Relaxed structures from a DFT study of interstitial N at the coherent twin boundary on (111) in Pt (Fm-3m)

They can include metastable forms and reference structures, such as a clean host or a free molecule. Learned potentials proposed many of the starting structures, and made any amorphous part.

A guest at one site (NPt192), relaxed in r2SCAN:
193
Lattice="8.3613 -4.8274 0 0 9.6548 0 0 0 36.4897" pbc="T T T"
Pt 5.577 -3.219 2.247
Pt 4.185 -0.805 2.248
Pt 6.971 -0.805 2.247
Pt 5.577 1.608 2.247
Pt 1.397 4.024 2.248
Pt 4.183 4.023 2.247
Pt 6.97 4.022 2.248
Pt 0.002 6.437 2.247
Pt 2.791 6.437 2.247
Pt 1.397 -0.805 2.252
Pt 0.003 1.609 2.252
Pt 2.79 1.609 2.252
Pt 6.971 -4.024 4.518
Pt 2.791 -1.609 4.518
Pt 5.578 -1.61 4.515
Pt 1.397 0.804 4.52
Pt 4.184 0.804 4.518
Pt 6.971 0.804 4.515
Pt 0.003 3.218 4.518
Pt 2.79 3.218 4.518
Pt 5.576 3.217 4.515
Pt 1.397 5.633 4.515
Pt 4.184 5.632 4.515
Pt 0.002 8.046 4.518
Pt 4.184 -2.414 6.781
Pt 6.971 -2.414 6.782
Pt 0.003 0 6.783
Pt 2.79 0 6.783
Pt 5.577 0 6.781
Pt 1.397 2.414 6.783
Pt 4.184 2.414 6.782
Pt 6.97 2.413 6.781
Pt 0.003 4.828 6.781
Pt 2.79 4.828 6.781
Pt 5.577 4.827 6.781
Pt 1.397 7.241 6.782
Pt 5.577 -3.219 9.076
Pt 1.397 -0.805 9.078
Pt 4.184 -0.805 9.077
Pt 6.971 -0.805 9.076
Pt 0.003 1.609 9.078
Pt 2.79 1.609 9.078
Pt 5.577 1.609 9.076
Pt 1.397 4.023 9.077
Pt 4.183 4.023 9.076
Pt 6.97 4.022 9.077
Pt 0.003 6.437 9.076
Pt 2.79 6.437 9.076
Pt 4.183 -2.414 11.372
Pt 6.971 -2.414 11.372
Pt 0.003 0 11.372
Pt 2.79 0 11.372
Pt 5.577 0 11.372
Pt 1.397 2.414 11.372
Pt 4.184 2.414 11.372
Pt 6.971 2.414 11.372
Pt 0.003 4.827 11.372
Pt 2.79 4.827 11.372
Pt 5.577 4.827 11.372
Pt 1.397 7.241 11.372
Pt 6.97 -4.024 13.637
Pt 2.791 -1.61 13.637
Pt 5.578 -1.61 13.637
Pt 1.397 0.804 13.637
Pt 4.184 0.804 13.637
Pt 6.971 0.804 13.637
Pt 0.003 3.219 13.637
Pt 2.79 3.219 13.637
Pt 5.576 3.217 13.637
Pt 1.397 5.633 13.637
Pt 4.184 5.632 13.637
Pt 0.002 8.045 13.637
Pt 5.578 -3.219 15.906
Pt 1.397 -0.804 15.903
Pt 4.184 -0.805 15.905
Pt 6.971 -0.805 15.906
Pt 0.003 1.609 15.903
Pt 2.79 1.609 15.903
Pt 5.577 1.608 15.906
Pt 1.397 4.023 15.905
Pt 4.183 4.023 15.906
Pt 6.97 4.022 15.905
Pt 0.003 6.437 15.906
Pt 2.79 6.437 15.906
Pt 4.189 -2.415 18.176
Pt 6.98 -2.419 18.172
Pt 0.002 -0.001 18.175
Pt 2.791 -0.001 18.175
Pt 5.581 -0.004 18.176
Pt 1.397 2.415 18.175
Pt 4.175 2.408 18.172
Pt 6.965 2.412 18.176
Pt 0.005 4.833 18.176
Pt 2.788 4.833 18.176
Pt 5.573 4.823 18.176
Pt 1.397 7.251 18.172
Pt 2.801 -1.604 20.444
Pt 5.605 -1.625 20.44
Pt 1.397 0.804 20.449
Pt 4.185 0.792 20.444
Pt 0.013 3.225 20.444
Pt 2.78 3.225 20.444
Pt 5.55 3.202 20.44
Pt 8.353 3.223 20.444
Pt 6.969 5.62 20.444
Pt 1.397 5.664 20.44
Pt 6.971 0.804 20.454
Pt 4.184 5.632 20.454
Pt 1.397 -0.794 22.721
Pt 4.238 -0.836 22.691
Pt 7.005 -0.814 22.727
Pt 0.012 1.604 22.721
Pt 2.781 1.604 22.721
Pt 5.552 1.584 22.727
Pt 8.355 1.643 22.727
Pt 4.15 4.013 22.727
Pt 6.916 3.991 22.691
Pt 1.397 4.086 22.691
Pt 5.602 6.412 22.727
Pt 2.799 6.47 22.727
Pt 4.245 -2.45 25.007
Pt 6.999 -2.43 25.014
Pt 2.961 -0.099 24.961
Pt 5.639 -0.036 25.007
Pt 4.155 2.397 25.014
Pt 6.909 2.378 25.007
Pt 1.397 2.611 24.961
Pt 8.194 4.729 24.961
Pt 5.515 4.792 25.007
Pt 0.003 4.899 25.007
Pt 2.79 4.899 25.007
Pt 1.397 7.274 25.014
N 1.397 0.804 25.633
Pt 6.961 -4.018 27.343
Pt 5.573 -1.607 27.33
Pt 8.355 -1.603 27.343
Pt 4.193 0.809 27.343
Pt 6.971 0.804 27.335
Pt 2.799 3.224 27.343
Pt 5.581 3.221 27.33
Pt 1.397 5.627 27.33
Pt 4.184 5.632 27.335
Pt 0.002 8.035 27.343
Pt 2.791 8.035 27.343
Pt 1.397 0.804 27.565
Pt 4.198 -2.418 29.644
Pt 6.981 -2.42 29.648
Pt 5.587 -0.011 29.644
Pt 4.173 2.407 29.648
Pt 6.957 2.41 29.644
Pt 0.007 4.841 29.644
Pt 2.786 4.841 29.644
Pt 5.567 4.817 29.644
Pt 1.397 7.253 29.648
Pt 2.814 -0.014 29.712
Pt 1.397 2.441 29.712
Pt 8.34 4.813 29.712
Pt 4.204 -0.816 31.937
Pt 6.981 -0.806 31.917
Pt 5.571 1.601 31.917
Pt 8.36 1.619 31.917
Pt 1.397 4.046 31.937
Pt 4.173 4.021 31.917
Pt 6.95 4.011 31.937
Pt 2.794 6.446 31.917
Pt 5.584 6.428 31.917
Pt 1.397 -0.805 31.951
Pt 0.002 1.609 31.951
Pt 2.791 1.609 31.951
Pt 2.796 -1.609 34.2
Pt 5.588 -1.615 34.196
Pt 1.397 0.804 34.216
Pt 4.186 0.799 34.2
Pt 6.971 0.804 34.188
Pt 0.006 3.223 34.2
Pt 2.787 3.223 34.2
Pt 5.567 3.212 34.196
Pt 8.359 3.218 34.2
Pt 1.397 5.644 34.196
Pt 4.184 5.632 34.188
Pt 6.968 5.627 34.2
Pt 4.186 -2.415 36.465
Pt 6.973 -2.415 36.468
Pt 0.001 -0.001 36.474
Pt 2.792 -0.001 36.474
Pt 5.579 -0.001 36.465
Pt 1.397 2.416 36.474
Pt 4.181 2.412 36.468
Pt 6.968 2.412 36.465
Pt 0.003 4.83 36.465
Pt 2.79 4.83 36.465
Pt 5.575 4.826 36.465
Pt 1.397 7.244 36.468

A guest at one site (NPt192), relaxed in r2SCAN:
193
Lattice="8.3613 -4.8274 0 0 9.6548 0 0 0 36.4897" pbc="T T T"
Pt 8.337 -3.203 2.146
Pt 2.808 1.624 2.146
Pt 1.392 8.826 2.146
Pt 5.565 -3.209 2.216
Pt 4.173 -0.799 2.217
Pt 6.957 -0.8 2.216
Pt 5.58 1.618 2.216
Pt 1.392 4.017 2.217
Pt 4.189 4.027 2.216
Pt 6.973 4.028 2.217
Pt 0.001 6.428 2.216
Pt 2.783 6.428 2.216
Pt 1.392 0.806 4.283
Pt 2.791 -1.61 4.494
Pt 5.581 -1.612 4.502
Pt 4.184 0.803 4.494
Pt 6.966 0.806 4.496
Pt -0.001 3.226 4.494
Pt 2.785 3.226 4.494
Pt 5.565 3.215 4.502
Pt 8.354 3.218 4.494
Pt 1.392 5.643 4.502
Pt 4.179 5.634 4.496
Pt 6.962 5.63 4.494
N 1.392 0.806 6.208
Pt 6.987 -2.424 6.789
Pt 5.632 -0.029 6.794
Pt 8.357 0.069 6.794
Pt 4.158 2.403 6.789
Pt 6.91 2.379 6.794
Pt 5.513 4.798 6.794
Pt 2.789 4.896 6.794
Pt 4.236 7.207 6.794
Pt 1.392 7.267 6.789
Pt 2.956 -0.097 6.868
Pt 1.392 2.613 6.868
Pt 8.189 4.731 6.868
Pt 1.392 -0.792 9.116
Pt 4.248 -0.843 9.146
Pt 7.008 -0.811 9.108
Pt 0.008 1.605 9.116
Pt 2.776 1.605 9.116
Pt 5.545 1.579 9.108
Pt 8.346 1.651 9.108
Pt 4.138 4.016 9.108
Pt 6.897 3.985 9.146
Pt 1.392 4.104 9.146
Pt 5.601 6.407 9.108
Pt 2.799 6.478 9.108
Pt 6.965 -2.411 11.416
Pt 2.789 0 11.407
Pt 5.579 0.002 11.425
Pt 8.356 0.007 11.425
Pt 1.392 2.419 11.407
Pt 4.181 2.416 11.416
Pt 6.964 2.41 11.425
Pt 2.789 4.834 11.425
Pt 5.567 4.83 11.425
Pt 8.357 4.827 11.407
Pt 1.392 7.241 11.416
Pt 4.182 7.237 11.425
Pt 6.969 -4.021 13.682
Pt 2.785 -1.605 13.682
Pt 5.574 -1.608 13.686
Pt 1.392 0.806 13.674
Pt 4.177 0.806 13.682
Pt 6.966 0.806 13.691
Pt 0 3.218 13.682
Pt 2.784 3.218 13.682
Pt 5.572 3.219 13.686
Pt 1.392 5.635 13.686
Pt 4.179 5.634 13.691
Pt 0 8.05 13.682
Pt 8.36 -3.217 15.948
Pt 1.392 -0.802 15.948
Pt 2.785 1.611 15.948
Pt 5.574 -3.217 15.954
Pt 4.18 -0.804 15.95
Pt 6.968 -0.803 15.954
Pt 5.572 1.61 15.954
Pt 8.36 1.612 15.954
Pt 1.392 4.026 15.95
Pt 4.178 4.024 15.954
Pt 6.965 4.024 15.95
Pt 2.786 6.439 15.954
Pt 8.36 -4.826 18.218
Pt 4.18 -2.412 18.223
Pt 6.967 -2.413 18.221
Pt 2.786 0.002 18.218
Pt 5.573 0.001 18.223
Pt 8.36 0.002 18.223
Pt 1.392 2.415 18.218
Pt 4.178 2.415 18.221
Pt 6.966 2.416 18.223
Pt 2.785 4.83 18.223
Pt 5.573 4.829 18.223
Pt 1.392 7.244 18.221
Pt 6.967 -4.022 20.49
Pt 2.786 -1.607 20.49
Pt 5.574 -1.608 20.492
Pt 1.392 0.806 20.488
Pt 4.179 0.806 20.49
Pt 6.966 0.806 20.493
Pt -0.001 3.22 20.49
Pt 2.785 3.22 20.49
Pt 5.572 3.219 20.492
Pt 8.36 3.221 20.49
Pt 1.392 5.635 20.492
Pt 4.179 5.634 20.493
Pt 5.573 -3.217 22.76
Pt 8.36 -3.217 22.758
Pt 1.392 -0.803 22.758
Pt 4.18 -0.803 22.759
Pt 6.967 -0.803 22.76
Pt 2.786 1.611 22.758
Pt 5.572 1.611 22.76
Pt 8.36 1.611 22.76
Pt 1.392 4.025 22.759
Pt 4.179 4.024 22.76
Pt 6.966 4.024 22.759
Pt 2.786 6.439 22.76
Pt 8.359 -4.826 25.023
Pt 4.18 -2.412 25.025
Pt 6.966 -2.412 25.024
Pt 2.786 0.001 25.023
Pt 5.573 0.002 25.025
Pt 8.36 0.002 25.025
Pt 1.392 2.416 25.023
Pt 4.179 2.415 25.024
Pt 6.966 2.415 25.025
Pt 2.786 4.83 25.025
Pt 5.572 4.829 25.025
Pt 1.392 7.243 25.024
Pt 6.967 -4.021 27.318
Pt 2.785 -1.607 27.318
Pt 5.572 -1.607 27.32
Pt 8.36 -1.608 27.318
Pt 1.392 0.806 27.316
Pt 4.179 0.807 27.318
Pt 6.966 0.806 27.32
Pt 2.786 3.219 27.318
Pt 5.573 3.22 27.32
Pt 1.392 5.633 27.32
Pt 4.179 5.634 27.32
Pt -0.001 8.047 27.318
Pt 8.359 -4.826 29.611
Pt 4.179 -2.412 29.615
Pt 6.965 -2.411 29.614
Pt 2.786 0.001 29.611
Pt 5.573 0.002 29.615
Pt 8.359 0.001 29.615
Pt 1.392 2.416 29.611
Pt 4.18 2.416 29.614
Pt 6.967 2.415 29.615
Pt 2.786 4.829 29.615
Pt 5.573 4.83 29.615
Pt 1.392 7.242 29.614
Pt 5.571 -3.216 31.881
Pt 8.358 -3.216 31.874
Pt 4.177 -0.802 31.878
Pt 6.965 -0.802 31.881
Pt 2.787 1.612 31.874
Pt 5.574 1.612 31.881
Pt 8.36 1.609 31.881
Pt 1.392 4.022 31.878
Pt 4.181 4.026 31.881
Pt 6.969 4.026 31.878
Pt 2.786 6.436 31.881
Pt 1.392 8.85 31.874
Pt 6.964 -4.018 34.145
Pt 5.565 -1.603 34.148
Pt 8.356 -1.607 34.145
Pt 1.392 0.806 34.132
Pt 4.182 0.81 34.145
Pt 2.79 3.221 34.145
Pt 5.581 3.225 34.148
Pt 1.392 5.624 34.148
Pt 0 8.043 34.145
Pt 2.784 8.043 34.145
Pt 6.966 0.806 34.155
Pt 4.179 5.634 34.155
Pt 6.948 -2.401 36.409
Pt 2.788 0.001 36.398
Pt 5.568 0.008 36.43
Pt 8.357 -0.006 36.43
Pt 1.392 2.418 36.398
Pt 4.198 2.426 36.409
Pt 6.975 2.416 36.43
Pt 2.789 4.821 36.43
Pt 5.578 4.836 36.43
Pt 8.358 4.828 36.398
Pt 1.392 7.221 36.409
Pt 4.171 7.244 36.43

A guest at one site (NPt192), relaxed in r2SCAN:
193
Lattice="8.3613 -4.8274 0 0 9.6548 0 0 0 36.4897" pbc="T T T"
Pt 5.576 -3.218 2.245
Pt 1.395 -0.804 2.25
Pt 4.183 -0.804 2.25
Pt 6.97 -0.804 2.245
Pt 0.001 1.61 2.247
Pt 2.789 1.61 2.25
Pt 5.577 1.61 2.247
Pt 1.396 4.023 2.245
Pt 4.183 4.023 2.245
Pt 6.97 4.023 2.245
Pt 0.002 6.437 2.245
Pt 2.789 6.436 2.247
Pt 6.97 -4.023 4.514
Pt 2.789 -1.609 4.517
Pt 5.577 -1.609 4.515
Pt 1.396 0.805 4.517
Pt 4.183 0.805 4.517
Pt 6.97 0.805 4.514
Pt 0.003 3.219 4.514
Pt 2.789 3.219 4.515
Pt 5.576 3.219 4.514
Pt 1.396 5.633 4.514
Pt 4.183 5.633 4.514
Pt 0.002 8.046 4.515
Pt 4.183 -2.414 6.78
Pt 6.97 -2.413 6.779
Pt 0.002 0 6.78
Pt 2.789 0 6.781
Pt 5.577 0 6.78
Pt 1.396 2.415 6.78
Pt 4.183 2.415 6.78
Pt 6.97 2.414 6.779
Pt 0.002 4.828 6.778
Pt 2.789 4.828 6.779
Pt 5.576 4.828 6.778
Pt 1.395 7.241 6.78
Pt 5.577 -3.218 9.074
Pt 1.395 -0.804 9.074
Pt 4.183 -0.804 9.074
Pt 6.97 -0.805 9.074
Pt 0.003 1.609 9.074
Pt 2.789 1.61 9.074
Pt 5.576 1.609 9.074
Pt 1.396 4.024 9.074
Pt 4.183 4.024 9.074
Pt 6.97 4.023 9.074
Pt 0.002 6.437 9.074
Pt 2.789 6.438 9.074
Pt 4.183 -2.414 11.368
Pt 6.97 -2.414 11.37
Pt 0.002 0 11.368
Pt 2.789 0 11.366
Pt 5.577 0 11.368
Pt 1.396 2.415 11.368
Pt 4.183 2.415 11.368
Pt 6.969 2.414 11.37
Pt 0.002 4.828 11.37
Pt 2.789 4.828 11.37
Pt 5.576 4.828 11.37
Pt 1.395 7.241 11.368
Pt 6.97 -4.023 13.635
Pt 2.789 -1.609 13.63
Pt 5.578 -1.61 13.634
Pt 1.395 0.805 13.63
Pt 4.183 0.805 13.63
Pt 6.97 0.804 13.635
Pt 0.003 3.219 13.635
Pt 2.789 3.22 13.634
Pt 5.575 3.219 13.635
Pt 1.395 5.633 13.635
Pt 4.183 5.633 13.635
Pt 0.001 8.045 13.634
Pt 5.578 -3.219 15.904
Pt 1.394 -0.805 15.895
Pt 4.184 -0.805 15.895
Pt 6.971 -0.805 15.904
Pt 0.004 1.609 15.901
Pt 2.789 1.611 15.895
Pt 5.575 1.609 15.901
Pt 1.396 4.025 15.904
Pt 4.183 4.025 15.904
Pt 6.969 4.023 15.904
Pt 0.001 6.436 15.904
Pt 2.789 6.439 15.901
Pt 4.187 -2.413 18.169
Pt 6.978 -2.418 18.173
Pt 2.789 0 18.155
Pt 5.579 -0.003 18.169
Pt 1.398 2.418 18.169
Pt 4.181 2.418 18.169
Pt 6.962 2.409 18.173
Pt 0.002 4.828 18.18
Pt 2.789 4.837 18.173
Pt 5.576 4.828 18.18
Pt 1.391 7.241 18.169
Pt 0 9.652 18.169
Pt 2.789 -1.611 20.421
Pt 5.595 -1.619 20.433
Pt 1.394 0.806 20.421
Pt 4.185 0.806 20.421
Pt 2.789 3.24 20.433
Pt 8.345 3.208 20.433
Pt 6.965 0.798 20.454
Pt 0.011 3.218 20.454
Pt 5.568 3.218 20.454
Pt 1.392 5.64 20.454
Pt 4.187 5.64 20.454
Pt 6.975 5.625 20.454
Pt 5.589 -3.221 22.729
Pt 4.198 -0.813 22.66
Pt 6.979 -0.814 22.729
Pt 0.011 1.605 22.724
Pt 2.789 1.627 22.66
Pt 5.568 1.605 22.724
Pt 8.351 1.607 22.729
Pt 1.4 4.035 22.729
Pt 4.179 4.035 22.729
Pt 6.961 4.014 22.729
Pt 2.789 6.447 22.724
Pt 1.38 8.842 22.66
Pt 2.789 0 24.835
Pt 4.194 -2.417 24.989
Pt 6.978 -2.418 25.013
Pt 5.586 -0.007 24.989
Pt 1.398 2.426 24.989
Pt 4.181 2.426 24.989
Pt 6.962 2.41 25.013
Pt 0.002 4.828 25.019
Pt 2.789 4.837 25.013
Pt 5.576 4.828 25.019
Pt 8.354 4.82 24.989
Pt 1.384 7.237 24.989
N 2.789 0 26.782
Pt 6.882 -3.96 27.343
Pt 5.526 -1.58 27.324
Pt 8.266 -1.564 27.343
Pt 1.185 0.927 27.338
Pt 4.394 0.927 27.338
Pt 7.058 0.867 27.343
Pt 2.789 3.16 27.324
Pt 5.674 3.264 27.343
Pt 1.406 5.525 27.343
Pt 4.173 5.525 27.343
Pt 2.789 7.803 27.338
Pt 0.053 8.075 27.324
Pt 4.195 -2.408 29.663
Pt 6.98 -2.419 29.651
Pt 2.789 0 29.704
Pt 5.578 -0.013 29.663
Pt 1.406 2.422 29.663
Pt 4.172 2.422 29.663
Pt 6.96 2.408 29.651
Pt 0.002 4.828 29.657
Pt 2.789 4.839 29.651
Pt 5.576 4.828 29.657
Pt 1.383 7.247 29.663
Pt 0.001 9.642 29.663
Pt 5.589 -3.219 31.922
Pt 6.978 -0.814 31.922
Pt 0.014 1.603 31.927
Pt 5.565 1.603 31.927
Pt 8.351 1.608 31.922
Pt 1.401 4.035 31.922
Pt 4.178 4.035 31.922
Pt 6.962 4.013 31.922
Pt 2.789 6.45 31.927
Pt 4.188 -0.807 31.95
Pt 2.789 1.616 31.95
Pt 1.39 8.847 31.95
Pt 2.789 -1.608 34.21
Pt 5.583 -1.612 34.197
Pt 1.396 0.805 34.21
Pt 4.183 0.805 34.21
Pt 6.966 0.8 34.192
Pt 0.008 3.218 34.192
Pt 2.789 3.226 34.197
Pt 5.57 3.218 34.192
Pt 8.357 3.215 34.197
Pt 1.393 5.638 34.192
Pt 4.185 5.638 34.192
Pt 6.974 5.628 34.192
Pt 4.184 -2.414 36.469
Pt 6.97 -2.413 36.463
Pt 0.001 0 36.469
Pt 2.789 0 36.476
Pt 5.577 0 36.469
Pt 1.396 2.415 36.469
Pt 4.183 2.415 36.469
Pt 6.97 2.414 36.463
Pt 0.002 4.828 36.462
Pt 2.789 4.828 36.463
Pt 5.576 4.828 36.462
Pt 1.395 7.241 36.469

A guest at one site (NPt192), relaxed in r2SCAN:
193
Lattice="8.3613 -4.8274 0 0 9.6548 0 0 0 36.4897" pbc="T T T"
Pt 8.304 -3.185 2.176
Pt 1.4 -0.799 2.204
Pt 4.172 -0.799 2.204
Pt 6.942 -0.779 2.21
Pt 2.786 1.602 2.204
Pt 5.629 1.643 2.176
Pt 1.383 3.991 2.21
Pt 4.189 3.991 2.21
Pt 6.991 4.048 2.21
Pt 0.032 6.446 2.21
Pt 2.786 6.373 2.176
Pt 5.54 6.446 2.21
Pt 1.222 0.904 4.439
Pt 4.35 0.904 4.439
Pt 2.786 7.85 4.439
Pt 5.548 -1.594 4.502
Pt 8.301 -1.572 4.495
Pt 7.027 0.839 4.495
Pt 2.786 3.191 4.502
Pt 5.632 3.255 4.495
Pt 1.391 5.564 4.495
Pt 4.181 5.564 4.495
Pt 6.906 5.666 4.495
Pt 0.024 8.061 4.502
N 2.786 0.001 5.1
Pt 8.353 -4.821 6.8
Pt 6.957 -2.407 6.789
Pt 5.58 0.006 6.8
Pt 8.36 0.001 6.793
Pt 1.384 2.419 6.8
Pt 4.187 2.419 6.8
Pt 6.976 2.421 6.789
Pt 2.786 4.817 6.789
Pt 5.573 4.829 6.793
Pt 1.393 7.234 6.8
Pt 4.179 7.234 6.8
Pt 2.786 0.001 7.021
Pt 5.586 -3.222 9.102
Pt 6.977 -0.813 9.102
Pt 0.01 1.604 9.104
Pt 5.562 1.604 9.104
Pt 8.347 1.606 9.102
Pt 1.395 4.038 9.102
Pt 4.177 4.038 9.102
Pt 6.956 4.015 9.102
Pt 2.786 6.451 9.104
Pt 4.206 -0.819 9.178
Pt 2.786 1.641 9.178
Pt 1.366 8.836 9.178
Pt 8.351 -4.819 11.426
Pt 6.96 -2.409 11.407
Pt 2.786 0.001 11.446
Pt 5.582 0.008 11.426
Pt 8.36 0.001 11.404
Pt 1.382 2.419 11.426
Pt 4.19 2.419 11.426
Pt 6.973 2.419 11.407
Pt 2.786 4.821 11.407
Pt 5.573 4.829 11.404
Pt 1.394 7.231 11.426
Pt 4.178 7.231 11.426
Pt 6.963 -4.018 13.679
Pt 5.57 -1.606 13.685
Pt 8.355 -1.607 13.679
Pt 1.39 0.807 13.694
Pt 4.182 0.807 13.694
Pt 6.971 0.81 13.679
Pt 2.786 3.215 13.685
Pt 5.579 3.221 13.679
Pt 1.394 5.628 13.679
Pt 4.178 5.628 13.679
Pt 0.002 8.049 13.685
Pt 2.786 8.044 13.694
Pt 5.571 -3.217 15.948
Pt 6.966 -0.802 15.948
Pt 1.391 4.023 15.948
Pt 4.18 4.023 15.948
Pt 6.967 4.025 15.948
Pt 0 6.438 15.948
Pt 8.357 -3.215 15.952
Pt 1.392 -0.803 15.958
Pt 4.18 -0.803 15.958
Pt 2.786 1.61 15.958
Pt 5.576 1.612 15.952
Pt 2.786 6.434 15.952
Pt 8.36 -4.825 18.222
Pt 4.179 -2.413 18.222
Pt 6.965 -2.412 18.22
Pt 2.786 0.001 18.226
Pt 5.574 0.002 18.222
Pt 8.36 0.001 18.219
Pt 1.391 2.415 18.222
Pt 4.18 2.415 18.222
Pt 6.968 2.416 18.22
Pt 2.786 4.827 18.22
Pt 5.573 4.829 18.219
Pt 1.393 7.241 18.222
Pt 6.966 -4.022 20.49
Pt 2.786 -1.608 20.494
Pt 5.573 -1.608 20.491
Pt 8.36 -1.608 20.49
Pt 1.392 0.806 20.494
Pt 4.18 0.806 20.494
Pt 6.967 0.806 20.49
Pt 2.786 3.219 20.491
Pt 5.573 3.22 20.49
Pt 1.392 5.633 20.49
Pt 4.179 5.633 20.49
Pt -0.001 8.047 20.491
Pt 5.573 -3.217 22.759
Pt 8.36 -3.217 22.759
Pt 1.392 -0.804 22.761
Pt 4.18 -0.804 22.761
Pt 6.967 -0.803 22.759
Pt 2.786 1.611 22.761
Pt 5.573 1.61 22.759
Pt 8.36 1.61 22.759
Pt 1.392 4.024 22.759
Pt 4.18 4.024 22.759
Pt 6.967 4.024 22.759
Pt 2.786 6.437 22.759
Pt 8.36 -4.826 25.025
Pt 4.18 -2.413 25.025
Pt 6.967 -2.413 25.024
Pt 2.786 0.001 25.025
Pt 5.573 0.001 25.025
Pt 8.36 0.001 25.024
Pt 1.392 2.415 25.025
Pt 4.18 2.415 25.025
Pt 6.967 2.415 25.024
Pt 2.786 4.829 25.024
Pt 5.573 4.829 25.024
Pt 1.392 7.242 25.025
Pt 6.967 -4.022 27.319
Pt 2.786 -1.608 27.32
Pt 5.573 -1.608 27.319
Pt 1.392 0.806 27.32
Pt 4.179 0.806 27.32
Pt 6.966 0.805 27.319
Pt -0.001 3.219 27.319
Pt 2.786 3.219 27.319
Pt 5.573 3.219 27.319
Pt 8.36 3.219 27.319
Pt 1.392 5.633 27.319
Pt 4.18 5.633 27.319
Pt 8.359 -4.826 29.614
Pt 4.179 -2.413 29.614
Pt 6.966 -2.412 29.614
Pt 2.786 0.001 29.614
Pt 5.574 0.002 29.614
Pt 8.36 0.001 29.614
Pt 1.392 2.415 29.614
Pt 4.18 2.415 29.614
Pt 6.967 2.415 29.614
Pt 2.786 4.828 29.614
Pt 5.573 4.829 29.614
Pt 1.392 7.241 29.614
Pt 5.572 -3.217 31.88
Pt 8.359 -3.217 31.879
Pt 1.393 -0.803 31.877
Pt 4.179 -0.803 31.877
Pt 6.966 -0.802 31.88
Pt 2.786 1.609 31.877
Pt 5.574 1.611 31.879
Pt 1.392 4.023 31.88
Pt 4.18 4.023 31.88
Pt 6.967 4.025 31.88
Pt 0 6.438 31.88
Pt 2.786 6.437 31.879
Pt 6.963 -4.018 34.148
Pt 2.786 -1.609 34.147
Pt 5.565 -1.603 34.144
Pt 8.355 -1.607 34.148
Pt 1.392 0.806 34.147
Pt 4.18 0.806 34.147
Pt 6.97 0.81 34.148
Pt 2.786 3.21 34.144
Pt 5.578 3.221 34.148
Pt 1.394 5.628 34.148
Pt 4.178 5.628 34.148
Pt 0.007 8.052 34.144
Pt 8.359 -4.815 36.416
Pt 6.941 -2.398 36.412
Pt 2.786 0.001 36.423
Pt 5.574 0.012 36.416
Pt 8.36 0.001 36.425
Pt 1.382 2.41 36.416
Pt 4.19 2.41 36.416
Pt 6.992 2.43 36.412
Pt 2.786 4.799 36.412
Pt 5.573 4.829 36.425
Pt 1.401 7.235 36.416
Pt 4.17 7.235 36.416
